Relaxed structures: AgNbO3/CaHfO3 on CaHfO3(001)

Each layer is strained to the substrate's lattice, and an alloy is one ordered cell. In a superlattice, the layers' middles were held while the interfaces relaxed.

Bulk AgNbO3, strained in its (001) plane, started from a⁻a⁻c⁺ tilts (AgNbO3), relaxed in r2SCAN:
{"group": "Pnma", "cell": {"a": 5.641, "b": 7.776, "c": 5.641}, "sites": [["Ag", "4c", 0.0003, 0.25, 0.5036], ["Nb", "4a", 0, 0, 0], ["O", "4c", 0.0001, 0.75, 0.9308], ["O", "8d", 0.2498, 0.5345, 0.2503]]}

Bulk AgNbO3, strained in its (001) plane, started from a⁻a⁻c⁻ tilts (AgNbO3), relaxed in r2SCAN:
{"group": "C2/c", "cell": {"a": 9.559, "b": 5.641, "c": 5.641, "beta": 125.49}, "sites": [["Ag", "4e", 0, 0.2528, 0.25], ["Nb", "4c", 0.25, 0.25, 0], ["O", "4e", 0, 0.1833, 0.75], ["O", "8f", 0.2169, 0.4859, 0.2311]]}

A superlattice of the two layers (11 Ag, 13 Ca, 13 Hf, 11 Nb and 72 O atoms), relaxed in r2SCAN:
120
Lattice="5.641 0 0 0 5.641 0 0 0 47.3003" pbc="T T T"
Hf 2.843 2.816 0.001
Nb 5.617 5.622 -0.002
O 3.982 0.983 0.193
O 4.581 3.869 0.179
Ag 0.021 2.701 1.932
Ag 2.793 5.507 1.943
O 0.398 5.625 1.923
O 2.408 2.809 2.005
O 4.398 1.521 3.62
O 4.097 4.345 3.615
Nb 2.851 2.556 3.885
Nb 5.621 5.39 3.897
O 1.606 1.188 4.173
O 1.229 4.03 4.169
O 5.265 0.028 5.828
O 3.197 2.862 5.837
Ag 0.02 2.712 5.863
Ag 2.802 5.526 5.867
O 1.412 1.409 7.508
O 1.409 4.229 7.508
Nb 0 0 7.776
Nb 2.821 2.821 7.776
O 4.232 1.412 8.045
O 4.229 4.232 8.045
O 0.391 0 9.721
Ag 2.841 0.001 9.721
O 2.43 2.82 9.721
Ag 5.621 2.822 9.721
O 4.232 1.412 11.396
O 4.229 4.232 11.396
Nb 0 0 11.665
Nb 2.821 2.821 11.665
O 1.412 1.409 11.933
O 1.409 4.229 11.933
O 5.25 0 13.609
Ag 0.02 2.819 13.609
O 3.211 2.821 13.609
Ag 2.8 5.64 13.609
O 1.538 1.264 15.267
O 1.273 4.083 15.286
Nb 2.8 3.013 15.545
Nb 0.016 0.195 15.551
O 4.386 1.55 15.818
O 4.065 4.368 15.82
Ag 2.795 0.084 17.442
O 2.434 2.714 17.49
Ag 0.035 2.881 17.463
O 0.368 5.579 17.491
O 4.407 3.996 19.103
O 4.034 1.137 19.218
Nb 5.61 0.139 19.447
Nb 2.862 2.994 19.421
O 1.251 1.484 19.767
O 1.673 4.411 19.754
O 3.25 2.662 21.299
O 5.168 5.422 21.316
Ca 2.806 0.301 21.392
Ag 0.027 2.952 21.487
O 1.201 1.661 22.996
O 1.847 4.624 23.038
Hf 2.832 2.846 23.385
Hf 0.06 5.594 23.38
O 4.02 1.167 23.711
O 4.507 4.001 23.888
Ca 2.906 5.408 25.3
O 0.583 0.196 25.364
Ca 5.593 2.544 25.36
O 2.257 3.009 25.359
O 3.965 1.126 26.905
O 4.534 3.932 26.946
Hf 2.834 2.818 27.361
Hf 0.008 5.631 27.362
O 1.147 1.673 27.795
O 1.694 4.493 27.801
Ca 0.064 3.068 29.344
Ca 2.761 0.25 29.352
O 3.403 2.603 29.357
O 5.065 5.434 29.356
O 1.129 1.69 30.92
O 1.692 4.511 30.92
Hf 0 0 31.353
Hf 2.821 2.821 31.353
O 3.949 1.13 31.785
O 4.512 3.951 31.785
O 0.579 0.209 33.346
Ca 5.584 2.567 33.346
O 2.242 3.03 33.346
Ca 2.878 5.387 33.346
O 3.949 1.13 34.907
O 4.512 3.951 34.907
Hf 0 0 35.34
Hf 2.821 2.821 35.34
O 1.129 1.69 35.772
O 1.692 4.511 35.772
Ca 2.763 0.254 37.333
O 3.399 2.611 37.333
Ca 0.057 3.074 37.333
O 5.062 5.432 37.333
O 1.13 1.682 38.894
O 1.691 4.503 38.894
Hf 2.821 2.813 39.326
Hf 0 5.634 39.324
O 3.951 1.124 39.765
O 4.511 3.946 39.768
O 0.581 0.193 41.323
Ca 5.579 2.553 41.331
O 2.242 3.012 41.32
Ca 2.884 5.368 41.327
O 3.951 1.104 42.892
O 4.515 3.929 42.91
Hf 2.809 2.79 43.313
Hf 0.017 5.618 43.305
O 1.106 1.686 43.737
O 1.714 4.507 43.731
Ca 2.777 0.199 45.342
O 3.357 2.571 45.304
Ca 0.033 3.034 45.347
O 5.125 5.422 45.333
O 1.185 1.458 46.837
O 1.582 4.351 46.818
